Relaxed point defects in Ba3Al2P4 (C2/c)

Each is one defect in a periodic cell, named by the atoms that it adds and removes. Nearby atoms may have rearranged, and its site needn't be the most stable one. Unless it was free, the lattice is the bulk crystal's, which may come from another functional.

P in place of one Ba atom (Al12Ba17P25, charge -3), loosely relaxed in r2SCAN+rVV10:
54
Lattice="0 10.4764 0 -7.1362 5.2382 7.2339 13.2517 0 6.4973" pbc="T T T"
Ba 0.32 1.276 1.962
P 4.227 4.407 2.481
Al 2.695 9.031 2.8
P -2.296 9.792 2.823
P -1.995 3.295 3.097
Ba -1.79 6.591 3.13
P 4.936 8.372 3.199
P 1.415 7.149 3.544
Al 3.625 6.345 3.81
Al -3.029 11.785 3.924
P 2.637 10.901 4.21
P 1.206 12.446 4.803
Ba 6.306 4.123 4.894
Ba -0.097 9.605 5.154
P 11.028 0.797 5.967
P 4.143 6.019 6.14
Ba -1.693 3.741 6.226
Ba 11.514 3.885 6.158
Al 9.206 6.546 6.186
P -2.646 11.22 6.246
Ba 4.618 9.3 6.256
P 11.548 7.189 6.378
Al -4.238 6.483 6.451
P -1.951 7.215 6.566
Al 2.323 12.098 6.751
P 4.687 12.559 6.829
P 8.121 8.592 6.935
P -5.452 8.469 7.058
Al 10.453 9.239 7.09
Ba 8.087 11.891 7.102
P 8.54 4.517 7.238
Ba 1.324 6.709 7.262
Al -3.172 9.174 7.375
Al 3.581 4.112 7.506
P 1.892 9.873 7.705
Ba -5.399 11.725 7.686
P -4.63 14.952 7.721
P 1.263 3.581 7.793
Ba 6.293 6.382 8.441
Ba -0.554 11.557 8.705
Al 8.998 3.954 9.514
Ba -2.16 6.476 9.655
P 4.141 4.604 9.776
Ba 4.502 11.887 9.943
Al 2.274 9.251 9.965
P 4.598 8.602 10.189
P 7.87 12.406 10.278
Ba 8.045 9.15 10.47
P 1.143 7.215 10.602
P 8.515 5.961 10.698
Al 3.479 6.583 10.896
Ba 1.211 14.433 10.96
P 1.631 11.24 11.151
Ba 6.266 14.694 12.08

P in place of one Ba atom (Al12Ba17P25, charge -2, atomic moments summing to 0.4 μB), loosely relaxed in r2SCAN+rVV10:
54
Lattice="0 10.4764 0 -7.1362 5.2382 7.2339 13.2517 0 6.4973" pbc="T T T"
Ba 0.213 1.224 1.9
Ba 4.873 1.325 2.548
P 4.199 4.433 2.517
Al 2.732 8.986 2.712
P -2.33 9.791 2.821
P -1.958 3.292 3.148
Ba -1.792 6.571 3.084
P 4.962 8.383 3.197
P 1.417 7.175 3.519
Al 3.624 6.37 3.831
Al -3.027 11.791 3.949
P 2.636 10.682 4.32
P 1.498 1.953 4.634
Ba 6.339 4.166 4.927
Ba -0.185 9.554 5.142
P 11.016 0.805 5.947
Ba 11.513 3.898 6.113
P 4.136 6.024 6.151
Al 9.223 6.555 6.183
Ba -1.793 3.828 6.308
Ba 4.691 9.239 6.336
P -2.61 11.246 6.272
P 11.56 7.204 6.361
Al -4.239 6.522 6.464
P -1.946 7.228 6.653
Al 2.376 12.104 6.756
P 4.724 12.55 6.815
P 8.12 8.586 6.923
P -5.456 8.49 7.069
Al 10.446 9.242 7.07
Ba 8.094 11.896 7.117
P 8.585 4.524 7.258
Ba 1.319 6.707 7.297
Al -3.177 9.198 7.411
Al 3.579 4.102 7.478
Ba -5.426 11.73 7.646
P 1.246 3.538 7.71
P 1.881 9.891 7.662
P -4.689 14.985 7.717
Ba 6.309 6.34 8.451
Ba -0.552 11.538 8.758
Al 9.032 3.953 9.54
P 4.09 4.598 9.753
Al 2.266 9.261 9.941
Ba 4.523 11.899 9.954
P 4.581 8.59 10.138
P 7.884 12.418 10.303
Ba 8.018 9.148 10.449
P 1.114 7.231 10.588
P 8.542 5.968 10.717
Al 3.446 6.584 10.871
Ba 1.169 14.427 10.928
P 1.657 11.241 11.146
Ba 6.244 14.704 12.041

P in place of one Al atom (Al11Ba18P25, charge +1, atomic moments summing to 0.4 μB), loosely relaxed in r2SCAN+rVV10:
54
Lattice="0 10.4764 0 -7.1362 5.2382 7.2339 13.2517 0 6.4973" pbc="T T T"
Ba -0.119 1.029 1.77
P 4.37 4.497 2.631
Ba 4.924 1.33 2.753
P -2.513 9.771 2.829
Ba -1.909 6.594 3.025
Al 2.703 9.143 3.003
P 4.999 8.493 3.159
P -1.838 3.274 3.353
P 1.487 7.185 3.652
Ba 1.52 3.9 3.833
Al 3.807 6.496 3.836
Al -3.027 11.775 4.066
P 2.148 11.206 4.221
Ba 6.557 4.136 4.992
Ba -0.338 9.429 5.16
P 10.934 0.744 5.84
Ba 11.547 3.867 6.051
P 4.213 5.942 6.129
Al 9.28 6.51 6.168
P 11.598 7.194 6.336
Ba 4.827 9.067 6.334
P -2.634 11.203 6.361
P 2.501 11.694 6.39
Ba -2.031 3.882 6.536
P 4.698 12.364 6.628
Al -4.306 6.543 6.721
P -1.997 7.221 6.832
P 8.113 8.505 6.868
P 1.349 3.173 7.01
Al 10.415 9.189 7.02
Al 3.627 3.959 7.314
Ba 1.357 6.603 7.326
Ba 8.166 11.816 7.265
P 8.731 4.505 7.384
P -5.5 8.53 7.426
P 1.94 9.794 7.499
Al -3.178 9.204 7.57
Ba -5.446 11.877 7.677
P -4.83 15.036 7.966
Ba 6.4 6.275 8.543
Ba -0.428 11.536 8.74
P 3.992 4.514 9.6
Al 9.113 3.963 9.699
Al 2.354 9.244 9.885
Ba 4.604 11.874 9.91
P 4.637 8.548 10.068
P 7.926 12.465 10.427
P 1.148 7.241 10.486
Ba 7.987 9.123 10.734
Al 3.442 6.554 10.751
P 8.576 5.965 10.919
Ba 1.2 14.39 10.933
P 1.745 11.213 11.094
Ba 6.186 14.727 12.007

Ba in place of one P atom (Al12Ba19P23, charge +1), loosely relaxed in r2SCAN+rVV10:
54
Lattice="0 10.4764 0 -7.1362 5.2382 7.2339 13.2517 0 6.4973" pbc="T T T"
Ba -0.162 1.027 1.516
Ba -1.914 6.42 2.628
P 4.424 4.537 2.678
P -2.356 9.698 2.82
Al 2.366 9.279 2.925
P 4.835 8.6 3.092
Ba 4.771 1.333 3.264
P 1.434 7.057 3.428
P -1.741 3.199 3.472
Ba 1.612 4.099 3.822
Al 3.777 6.587 3.774
Al -2.988 11.676 4.066
Ba 0.262 11.663 4.933
Ba 6.616 4.283 5.016
Ba -0.592 8.596 5.233
P 10.997 0.742 5.775
Ba 11.582 3.882 5.82
P 4.184 6.023 6.084
Al 9.344 6.551 6.106
P 11.658 7.239 6.139
Ba 4.737 9.111 6.35
P -2.492 11.022 6.338
Al 2.8 11.926 6.503
Ba -2.068 3.92 6.722
Al -4.323 6.484 6.733
P 5.052 12.54 6.77
P 8.178 8.515 6.89
Al 10.487 9.195 6.965
P 1.336 3.335 7.067
Ba 8.228 11.88 7.179
Al 3.674 4.022 7.271
P -2.064 7.019 7.331
P 8.928 4.548 7.402
P -5.475 8.532 7.373
P 1.841 9.835 7.425
Ba -5.37 11.861 7.513
Ba 1.424 6.575 7.605
Al -3.162 9.121 7.694
P -4.995 14.927 7.756
Ba 6.433 6.232 8.456
Ba -0.412 11.586 8.787
P 3.93 4.574 9.552
Al 9.216 3.917 9.731
Al 2.283 9.254 9.783
P 4.602 8.54 9.902
Ba 4.646 11.909 9.873
P 8.01 12.417 10.382
Ba 8.042 9.057 10.597
Al 3.435 6.579 10.718
P 1.163 7.301 10.691
P 8.729 5.982 10.87
Ba 1.156 14.409 10.926
P 1.811 11.241 11.052
Ba 6.231 14.732 11.825

Ba in place of one P atom (Al12Ba19P23, charge +3), loosely relaxed in r2SCAN+rVV10:
54
Lattice="0 10.4764 0 -7.1362 5.2382 7.2339 13.2517 0 6.4973" pbc="T T T"
Ba -0.248 1.076 1.461
P 4.481 4.55 2.659
Ba -1.947 6.448 2.706
Al 2.581 9.254 2.92
P -2.347 9.722 2.864
Ba 4.914 1.37 3.118
P 4.955 8.624 3.091
P -1.808 3.223 3.444
P 1.522 7.147 3.445
Ba 1.617 4.137 3.583
Al 3.851 6.589 3.771
Al -3.062 11.695 4.058
Ba 0.097 11.796 4.896
Ba 6.651 4.264 5.018
Ba -0.47 8.641 5.271
P 10.922 0.714 5.75
Ba 11.527 3.889 5.814
P 4.238 6.005 6.072
Al 9.323 6.531 6.154
P 11.635 7.229 6.183
P -2.494 11.062 6.329
Ba 4.788 9.057 6.359
Ba -2.175 3.966 6.702
Al 2.754 11.787 6.696
P 4.962 12.425 6.672
P 1.431 3.261 6.84
Al -4.348 6.532 6.76
P 8.181 8.487 6.987
Al 10.479 9.184 7.014
Al 3.732 3.987 7.191
P -2.059 7.06 7.226
Ba 8.218 11.859 7.229
P 8.88 4.528 7.418
P -5.479 8.573 7.396
P 1.816 9.769 7.438
Ba -5.412 11.896 7.47
Ba 1.476 6.482 7.599
Al -3.151 9.159 7.667
P -5.02 15.008 7.858
Ba 6.425 6.226 8.494
Ba -0.372 11.623 8.819
P 3.906 4.53 9.499
Al 9.148 3.935 9.745
Al 2.295 9.233 9.822
P 4.597 8.523 9.894
Ba 4.649 11.886 9.912
P 7.952 12.431 10.421
Ba 8.018 9.051 10.611
Al 3.436 6.56 10.678
P 1.157 7.271 10.652
P 8.673 5.965 10.923
P 1.819 11.227 11.073
Ba 1.237 14.407 11.093
Ba 6.172 14.739 11.858

Ba in place of one P atom (Al12Ba19P23, charge +5), loosely relaxed in r2SCAN+rVV10:
54
Lattice="0 10.4764 0 -7.1362 5.2382 7.2339 13.2517 0 6.4973" pbc="T T T"
Ba -0.459 1.279 1.326
Ba -1.93 6.409 2.503
Al 2.768 8.891 2.641
P 4.41 4.543 2.752
P -2.358 9.76 2.771
Ba 5.031 1.399 3.245
P 4.97 8.594 3.189
P 1.498 7.197 3.513
P -1.695 3.198 3.56
Ba 1.518 4.185 3.628
Al 3.835 6.548 3.913
Al -2.996 11.687 4.08
P -4.402 5.982 4.5
Ba 0.316 11.492 4.837
Ba 6.693 4.28 5.048
Ba -0.879 8.458 5.218
P 10.827 0.732 5.661
Ba 11.505 3.904 5.658
Al 9.348 6.545 6.088
P 11.652 7.28 6.08
P 4.261 6.016 6.156
P -2.422 11.038 6.325
Ba 4.831 9.056 6.484
Ba -2.181 3.978 6.662
P 4.836 12.407 6.682
Al -4.312 6.599 6.836
P 1.327 3.267 6.875
P 8.179 8.469 6.933
Al 10.463 9.203 6.935
Al 2.659 11.864 7.101
Al 3.678 4.007 7.201
P 1.755 9.761 7.327
Ba -5.429 11.873 7.347
Ba 8.201 11.876 7.261
P 8.974 4.53 7.425
P -5.493 8.635 7.368
Ba 1.43 6.527 7.536
P -2.085 7.043 7.465
Al -3.168 9.177 7.759
P -5.145 15.163 8.03
Ba 6.504 6.183 8.523
Ba -0.469 11.574 8.79
P 3.952 4.512 9.491
Al 2.291 9.237 9.731
Al 9.261 3.935 9.786
P 4.591 8.519 9.805
Ba 4.784 11.932 10.019
Ba 8.029 9.033 10.532
P 8.025 12.479 10.469
Al 3.419 6.558 10.586
P 1.143 7.293 10.587
P 1.841 11.222 10.991
Ba 1.277 14.413 11.029
Ba 6.209 4.367 11.867

Ba in place of one P atom (Al12Ba19P23, charge -1, atomic moments summing to 0.7 μB), relaxed in r2SCAN+rVV10:
54
Lattice="0 10.4764 0 -7.1362 5.2382 7.2339 13.2517 0 6.4973" pbc="T T T"
Ba 1.155 3.669 1.138
Ba -0.114 11.215 1.787
P 4.091 4.474 2.373
Ba 4.846 1.352 2.542
P -2.557 9.7 2.835
Al 2.759 9.192 2.94
Ba -1.779 6.611 2.967
P -1.739 3.283 3.126
P 5.03 8.472 3.178
P 1.51 7.208 3.478
Al 3.772 6.507 3.723
Al -2.932 11.776 3.974
P 2.193 11.263 4.151
Ba 1.66 3.957 4.447
Ba 6.424 4.104 4.905
Ba -0.14 9.386 5.128
P 10.894 0.705 5.891
Ba 11.278 3.841 5.921
P 4.094 5.864 6.058
Al 9.224 6.515 6.166
P -2.276 11.321 6.204
P 11.55 7.224 6.289
Ba 4.738 9.091 6.316
Ba -1.993 3.95 6.355
Al 2.501 11.723 6.53
Al -4.237 6.636 6.634
P -1.8 7.163 6.654
P 8.022 8.498 6.832
P 4.809 12.382 6.76
Al 10.338 9.158 7.016
Al -3.067 9.231 7.132
P 8.59 4.482 7.308
Ba 8.106 11.79 7.26
Al 3.67 3.9 7.441
P 1.351 13.698 7.396
Ba 1.374 6.594 7.519
Ba -5.197 12.003 7.473
P 1.883 9.696 7.602
P -4.619 15.037 7.882
Ba 6.379 6.278 8.5
Ba -0.491 11.442 8.75
Al 9.162 3.969 9.585
P 4.077 4.499 9.687
Al 2.293 9.164 9.892
P 4.577 8.461 10.023
Ba 4.655 11.834 10.049
P 8.018 12.491 10.423
P 1.116 7.172 10.635
P 8.691 5.961 10.792
Al 3.423 6.493 10.812
Ba 7.939 9.049 10.776
Ba 1.207 14.318 10.901
P 1.733 11.142 11.111
Ba 6.296 4.389 12.059

Ba in place of one P atom (Al12Ba19P23, charge -3), loosely relaxed in r2SCAN+rVV10:
54
Lattice="0 10.4764 0 -7.1362 5.2382 7.2339 13.2517 0 6.4973" pbc="T T T"
Ba 1.038 3.747 1.013
Ba -0.047 11.327 1.776
P 4.033 4.468 2.389
Ba 4.79 1.354 2.528
P -2.518 9.743 2.833
Ba -1.792 6.629 3.007
Al 2.748 9.178 2.989
P -1.751 3.319 3.18
P 5.022 8.462 3.241
P 1.488 7.206 3.511
Al 3.752 6.494 3.754
Al -2.932 11.807 3.997
P 2.21 11.229 4.218
Ba 1.552 3.933 4.384
Ba 6.391 4.092 4.898
Ba -0.17 9.408 5.134
P 10.884 0.703 5.908
Ba 11.328 3.81 5.953
P 4.082 5.846 6.081
Al 9.242 6.518 6.155
P -2.305 11.34 6.231
P 11.564 7.207 6.335
Ba -2.001 3.968 6.4
Ba 4.713 9.086 6.368
Al 2.499 11.728 6.557
Al -4.331 6.671 6.657
P -1.864 7.189 6.659
P 8.031 8.502 6.829
P 4.809 12.367 6.838
Al 10.354 9.164 7.027
Al -3.136 9.248 7.155
Ba 8.102 11.799 7.246
P 8.593 4.488 7.279
P 1.33 13.698 7.387
Al 3.644 3.885 7.466
Ba 1.346 6.596 7.481
Ba -5.272 12.026 7.473
P 1.85 9.701 7.619
P -4.604 15.048 7.932
Ba 6.359 6.262 8.486
Ba -0.53 11.422 8.772
Al 9.158 3.987 9.566
P 4.071 4.5 9.716
Al 2.285 9.163 9.889
P 4.576 8.465 10.04
Ba 4.694 11.84 10.146
P 8.016 12.508 10.412
P 1.102 7.169 10.619
Ba 7.962 9.069 10.713
P 8.671 5.961 10.771
Al 3.409 6.501 10.829
Ba 1.179 14.32 10.877
P 1.714 11.148 11.108
Ba 6.308 4.441 12.114

Ba in place of one P atom (Al12Ba19P23, charge +2, atomic moments summing to 0.3 μB), loosely relaxed in r2SCAN+rVV10:
54
Lattice="0 10.4764 0 -7.1362 5.2382 7.2339 13.2517 0 6.4973" pbc="T T T"
Ba -0.189 1.041 1.493
Ba -1.929 6.426 2.636
P 4.442 4.54 2.673
P -2.363 9.711 2.825
Al 2.439 9.288 2.938
P 4.872 8.609 3.085
Ba 4.829 1.346 3.193
P 1.468 7.097 3.437
P -1.755 3.204 3.47
Ba 1.608 4.131 3.717
Al 3.804 6.589 3.774
Al -3.01 11.684 4.063
Ba 0.215 11.707 4.937
Ba 6.633 4.268 5.015
Ba -0.567 8.612 5.238
P 10.967 0.734 5.763
Ba 11.571 3.88 5.816
P 4.206 6.014 6.079
Al 9.341 6.543 6.119
P 11.653 7.234 6.147
Ba 4.758 9.083 6.345
P -2.486 11.038 6.333
Ba -2.117 3.934 6.706
Al -4.329 6.505 6.746
Al 2.751 11.869 6.673
P 4.985 12.485 6.713
P 8.177 8.504 6.912
P 1.359 3.314 6.999
Al 10.483 9.19 6.971
Al 3.688 4.014 7.239
Ba 8.23 11.873 7.195
P -2.06 7.033 7.299
P 8.914 4.538 7.405
P -5.474 8.551 7.388
P 1.822 9.796 7.423
Ba -5.378 11.88 7.501
Ba 1.433 6.542 7.593
Al -3.154 9.135 7.683
P -4.998 14.96 7.799
Ba 6.443 6.238 8.477
Ba -0.412 11.589 8.801
P 3.934 4.555 9.529
Al 9.203 3.927 9.739
Al 2.286 9.242 9.797
P 4.596 8.534 9.892
Ba 4.665 11.903 9.899
P 7.997 12.429 10.399
Ba 8.032 9.053 10.61
Al 3.437 6.568 10.698
P 1.157 7.282 10.666
P 8.719 5.98 10.892
Ba 1.192 14.409 10.98
P 1.815 11.232 11.053
Ba 6.217 14.745 11.85

Ba in place of one P atom (Al12Ba19P23, charge +4, atomic moments summing to 0.3 μB), loosely relaxed in r2SCAN+rVV10:
54
Lattice="0 10.4764 0 -7.1362 5.2382 7.2339 13.2517 0 6.4973" pbc="T T T"
Ba -0.348 1.169 1.379
Ba -1.934 6.413 2.549
P 4.423 4.551 2.72
Al 2.649 9.125 2.804
P -2.365 9.742 2.794
P 4.945 8.604 3.113
Ba 4.938 1.383 3.227
P -1.72 3.198 3.532
P 1.494 7.193 3.502
Ba 1.544 4.182 3.618
Al 3.827 6.581 3.842
Al -3.009 11.686 4.081
Ba 0.257 11.581 4.868
Ba 6.681 4.266 5.029
Ba -0.771 8.515 5.246
P 10.875 0.731 5.694
Ba 11.528 3.892 5.716
P 4.255 6.016 6.111
Al 9.344 6.54 6.102
P 11.652 7.259 6.109
P -2.449 11.034 6.335
Ba 4.81 9.058 6.412
Ba -2.18 3.958 6.7
P 4.901 12.424 6.706
Al -4.332 6.556 6.807
P 1.37 3.264 6.868
P 8.179 8.479 6.931
Al 10.47 9.193 6.948
Al 2.71 11.848 6.987
Al 3.699 4.013 7.199
Ba 8.224 11.87 7.26
P 8.95 4.53 7.421
P -2.087 7.034 7.408
P -5.494 8.603 7.38
P 1.778 9.765 7.356
Ba -5.403 11.888 7.439
Ba 1.441 6.522 7.543
Al -3.172 9.159 7.735
P -5.091 15.048 7.9
Ba 6.482 6.208 8.506
Ba -0.436 11.575 8.799
P 3.935 4.528 9.491
Al 9.238 3.934 9.776
P 4.594 8.528 9.828
Al 2.293 9.236 9.755
Ba 4.742 11.922 9.997
P 8.012 12.462 10.458
Al 3.423 6.565 10.618
P 1.146 7.287 10.595
Ba 8.023 9.041 10.573
P 8.797 5.984 10.957
P 1.832 11.223 11.015
Ba 1.246 14.42 11.03
Ba 6.205 4.327 11.854

Ba in place of one P atom (Al12Ba19P23, charge -2, atomic moments summing to 0.3 μB), relaxed in r2SCAN+rVV10:
54
Lattice="0 10.4764 0 -7.1362 5.2382 7.2339 13.2517 0 6.4973" pbc="T T T"
Ba 1.041 3.753 1.014
Ba -0.066 11.314 1.782
P 4.043 4.472 2.379
Ba 4.789 1.363 2.533
P -2.529 9.734 2.837
Ba -1.791 6.634 2.999
Al 2.743 9.176 2.977
P -1.752 3.318 3.165
P 5.016 8.459 3.195
P 1.492 7.198 3.517
Al 3.753 6.494 3.746
Al -2.93 11.8 3.992
P 2.211 11.214 4.216
Ba 1.61 3.889 4.376
Ba 6.401 4.084 4.911
Ba -0.165 9.404 5.132
P 10.877 0.713 5.906
Ba 11.304 3.832 5.956
P 4.092 5.852 6.075
Al 9.223 6.519 6.168
P -2.282 11.345 6.224
P 11.545 7.23 6.316
Ba 4.711 9.102 6.319
Ba -1.997 3.969 6.388
P -1.84 7.189 6.649
Al 2.492 11.722 6.568
Al -4.287 6.669 6.668
P 8.014 8.502 6.841
P 4.8 12.375 6.825
Al 10.338 9.176 7.03
Al -3.111 9.251 7.146
P 8.581 4.486 7.304
Ba 8.1 11.8 7.267
P 1.329 13.704 7.386
Al 3.645 3.898 7.46
Ba 1.349 6.598 7.476
Ba -5.219 12.025 7.488
P 1.858 9.693 7.626
P -4.616 15.051 7.916
Ba 6.357 6.275 8.504
Ba -0.518 11.426 8.769
Al 9.151 3.988 9.59
P 4.066 4.497 9.711
Al 2.275 9.16 9.901
P 4.564 8.466 10.046
Ba 4.667 11.835 10.12
P 8.016 12.506 10.429
P 1.093 7.159 10.613
P 8.677 5.97 10.795
Al 3.402 6.497 10.825
Ba 7.939 9.061 10.753
Ba 1.179 14.318 10.896
P 1.71 11.144 11.12
Ba 6.295 4.434 12.096

Al in place of one P atom (Al13Ba18P23, charge -2), relaxed in r2SCAN+rVV10:
54
Lattice="0 10.4764 0 -7.1362 5.2382 7.2339 13.2517 0 6.4973" pbc="T T T"
Ba -0.061 0.96 1.78
Ba 4.789 1.378 2.576
P 4.383 4.559 2.59
P -2.531 9.72 2.84
Ba -1.824 6.563 3.027
Al 2.724 9.179 2.986
P 5.026 8.527 3.177
P -1.846 3.232 3.306
P 1.533 7.215 3.66
Al 3.851 6.518 3.833
Ba 1.555 3.874 3.887
Al -3.018 11.76 4.051
P 2.176 11.193 4.192
Ba 6.493 4.093 4.944
Ba -0.253 9.446 5.171
P 10.897 0.718 5.875
Ba 11.471 3.851 6.072
P 4.228 5.949 6.139
Al 9.244 6.507 6.151
P 11.559 7.214 6.325
Ba 4.741 9.135 6.315
P -2.499 11.264 6.316
Ba -2.014 3.919 6.452
Al 2.497 11.768 6.485
Al -4.319 6.565 6.704
P -1.923 7.203 6.7
P 4.812 12.408 6.738
P 8.055 8.503 6.82
Al 10.364 9.175 7.033
P 1.338 3.305 7.165
P 8.65 4.49 7.341
Ba 1.361 6.605 7.335
Ba 8.124 11.804 7.264
Al 3.651 3.953 7.364
Al -3.159 9.224 7.439
Al -5.639 8.596 7.55
P 1.896 9.737 7.608
Ba -5.371 11.886 7.648
P -4.722 14.975 7.917
Ba 6.397 6.301 8.53
Ba -0.438 11.531 8.722
Al 9.122 3.936 9.641
P 4.053 4.503 9.654
Al 2.298 9.171 9.888
Ba 4.598 11.835 9.964
P 4.603 8.501 10.095
P 7.919 12.447 10.414
P 1.112 7.16 10.531
P 8.646 5.917 10.842
Al 3.42 6.513 10.795
Ba 7.977 9.07 10.769
Ba 1.19 14.363 10.875
P 1.729 11.168 11.099
Ba 6.253 14.807 12.069

Al in place of one P atom (Al13Ba18P23, charge -1, atomic moments summing to 0.3 μB), relaxed in r2SCAN+rVV10:
54
Lattice="0 10.4764 0 -7.1362 5.2382 7.2339 13.2517 0 6.4973" pbc="T T T"
Ba -0.091 0.936 1.79
Ba 4.87 1.357 2.632
P 4.314 4.516 2.551
P -2.525 9.721 2.852
Ba -1.839 6.581 3.033
Al 2.724 9.191 2.976
P 5.015 8.502 3.16
P -1.843 3.247 3.298
P 1.518 7.224 3.644
Al 3.815 6.509 3.811
Ba 1.528 3.89 3.968
Al -3.012 11.762 4.04
P 2.173 11.218 4.162
Ba 6.502 4.117 4.933
Ba -0.229 9.439 5.177
P 10.909 0.715 5.879
Ba 11.435 3.856 6.08
P 4.202 5.929 6.109
Al 9.243 6.513 6.166
P 11.563 7.208 6.337
Ba 4.744 9.122 6.31
P -2.475 11.276 6.305
Ba -1.996 3.914 6.465
Al 2.494 11.768 6.476
Al -4.28 6.529 6.654
P -1.911 7.197 6.723
P 4.808 12.412 6.702
P 8.059 8.509 6.848
Al 10.369 9.174 7.04
P 1.323 3.294 7.175
Ba 8.122 11.81 7.248
Al 3.641 3.944 7.355
P 8.636 4.5 7.354
Ba 1.374 6.603 7.39
Al -3.108 9.243 7.395
Al -5.617 8.602 7.513
P 1.912 9.741 7.616
Ba -5.344 11.919 7.659
P -4.727 14.997 7.909
Ba 6.368 6.3 8.527
Ba -0.436 11.509 8.739
Al 9.113 3.933 9.644
P 4.036 4.509 9.642
Al 2.304 9.178 9.908
Ba 4.58 11.84 9.936
P 4.609 8.509 10.111
P 7.926 12.439 10.418
P 1.121 7.169 10.562
P 8.62 5.93 10.835
Al 3.428 6.516 10.805
Ba 7.979 9.074 10.756
Ba 1.202 14.351 10.893
P 1.734 11.178 11.109
Ba 6.229 14.771 12.044

Al in place of one Ba atom (Al13Ba17P24, charge +1), loosely relaxed in r2SCAN+rVV10:
54
Lattice="0 10.4764 0 -7.1362 5.2382 7.2339 13.2517 0 6.4973" pbc="T T T"
P 1.703 9.995 0.852
Al -0.5 10.757 1.267
P 4.324 4.506 2.639
P -2.122 9.862 2.724
Ba 4.963 1.397 2.937
P 4.804 8.494 2.894
Al 2.528 9.204 3.017
Ba -1.857 6.582 3.114
P -1.802 3.315 3.346
Ba 1.423 3.621 3.68
P 1.422 7.166 3.725
Al 3.722 6.484 3.822
Al -2.909 11.824 4.001
P 2.199 11.164 4.249
Ba 6.555 4.242 4.989
Ba -0.209 9.499 5.279
P 11.212 0.679 5.993
P 4.237 6.034 6.134
Al 9.333 6.514 6.136
Ba 4.717 9.174 6.144
Ba 11.639 3.818 6.253
P -2.661 11.183 6.309
P 11.662 7.142 6.374
Al 2.532 11.789 6.511
Ba -2.211 3.92 6.555
P 4.85 12.485 6.647
Al -4.47 6.598 6.763
P 8.173 8.567 6.792
P -2.105 7.162 6.939
Al 10.453 9.1 7.003
P 1.313 3.316 7.09
Ba 8.194 11.858 7.108
Al 3.638 4.003 7.285
P 8.733 4.553 7.373
Ba 1.37 6.613 7.401
P -5.537 8.619 7.391
Al -3.208 9.194 7.591
P 2.003 9.744 7.694
Ba -5.41 11.868 7.778
Ba 6.42 6.396 8.512
Ba -0.445 11.497 8.713
Al 9.139 3.973 9.638
P 4.053 4.55 9.613
Ba 4.606 11.792 9.786
Al 2.403 9.189 9.999
P 4.736 8.567 10.251
P 8.022 12.402 10.28
P 1.28 7.168 10.746
Ba 8.156 9.178 10.74
Ba 1.192 14.332 10.715
Al 3.601 6.551 10.83
P 8.582 5.954 10.94
P 1.775 11.232 11.09
Ba 6.239 14.543 11.799

P in place of one Al atom (Al23Ba36P49, charge +2), relaxed in r2SCAN+rVV10:
108
Lattice="-13.5919 0 0.491 -0.6804 0 13.9767 -6.7959 15.7145 0.2455" pbc="T T T"
P -5.157 8.539 0.363
Ba -5.069 1.364 0.644
P -11.937 13.766 0.595
P -11.938 3.281 0.676
Al -9.62 3.968 0.793
Al -9.622 14.431 0.768
P -4.53 4.523 0.863
Ba -11.901 6.633 0.902
Al -16.437 9.209 1.01
P -11.318 9.758 1.115
Ba -18.676 11.838 1.244
P -18.084 15.049 1.483
Ba -6.892 6.295 1.964
Ba -13.732 1.06 2.234
Ba -13.687 11.527 2.203
P -9.219 4.494 3.094
P -9.261 14.985 3.076
Ba -8.657 1.34 3.212
Al -4.163 3.948 3.161
P -1.848 3.281 3.346
P -16.057 9.765 3.315
Ba -8.708 11.811 3.268
Al -10.942 9.185 3.415
Ba -15.512 6.6 3.523
P -8.631 8.513 3.595
Al -17.674 14.381 3.749
P -5.333 1.937 3.861
P -15.387 13.75 3.892
Al -3.021 1.281 4.039
P -12.108 7.177 4.108
Ba -5.276 9.093 4.144
Ba -12.075 3.927 4.291
Al -9.791 6.512 4.277
P -4.729 5.951 4.364
P -18.891 12.435 4.424
Ba -12.057 14.34 4.403
P -11.508 11.198 4.597
Al -16.572 11.742 4.561
P -11.455 0.759 4.717
Ba -7.147 14.647 5.425
Ba -7.056 4.16 5.461
Ba -13.859 9.403 5.694
P -2.617 0.725 6.351
Ba -2.11 3.876 6.528
P -9.415 5.943 6.586
Al -4.335 6.517 6.661
Ba -8.843 9.108 6.789
P -16.171 11.19 6.848
P -11.088 1.205 6.851
Al -11.11 11.746 6.891
P -8.972 1.872 7.093
P -8.792 12.42 7.076
Ba -15.547 14.292 7.082
P -15.602 7.164 7.331
P -5.483 8.531 7.347
P -12.174 3.042 7.451
P -12.265 13.749 7.61
Ba -5.394 1.325 7.677
Al -9.959 3.978 7.787
P -4.918 4.488 7.846
Al -9.957 14.412 7.791
Ba -12.228 6.615 7.901
Al -16.754 9.177 8.032
Ba -19.014 11.816 8.031
P -11.667 9.722 8.082
P -18.431 15.095 8.221
Ba -7.219 6.314 8.98
Ba -14.042 1.029 9.24
Ba -13.985 11.495 9.227
Al -4.477 3.969 10.146
P -9.628 4.514 10.064
P -9.568 14.983 10.095
P -2.15 3.3 10.302
P -16.376 9.762 10.323
Ba -9.001 11.838 10.276
Ba -8.964 1.414 10.403
Al -11.275 9.194 10.393
Ba -15.799 6.624 10.542
P -8.966 8.528 10.571
Al -18.021 14.506 10.641
P -15.744 13.808 10.766
P -5.634 1.968 10.866
Al -3.322 1.295 11.027
P -12.464 7.199 11.08
Ba -5.589 9.161 11.154
P -19.231 12.524 11.195
P -5.022 5.988 11.339
Al -10.155 6.546 11.262
Ba -12.382 14.35 11.379
Ba -12.399 3.906 11.506
Al -16.936 11.801 11.456
P -11.822 0.752 11.614
P -11.817 11.203 11.592
Ba -7.379 4.243 12.461
Ba -7.36 14.661 12.492
Ba -14.197 9.455 12.709
P -2.922 0.741 13.325
Ba -2.412 3.908 13.508
P -9.777 5.968 13.559
Al -4.657 6.546 13.646
Ba -9.192 9.123 13.758
P -16.598 11.238 13.776
Al -11.43 1.306 13.933
Al -11.439 11.766 13.89
P -9.123 1.978 14.034
Ba -15.984 14.356 13.999
P -9.118 12.435 14.064
P -15.936 7.216 14.311
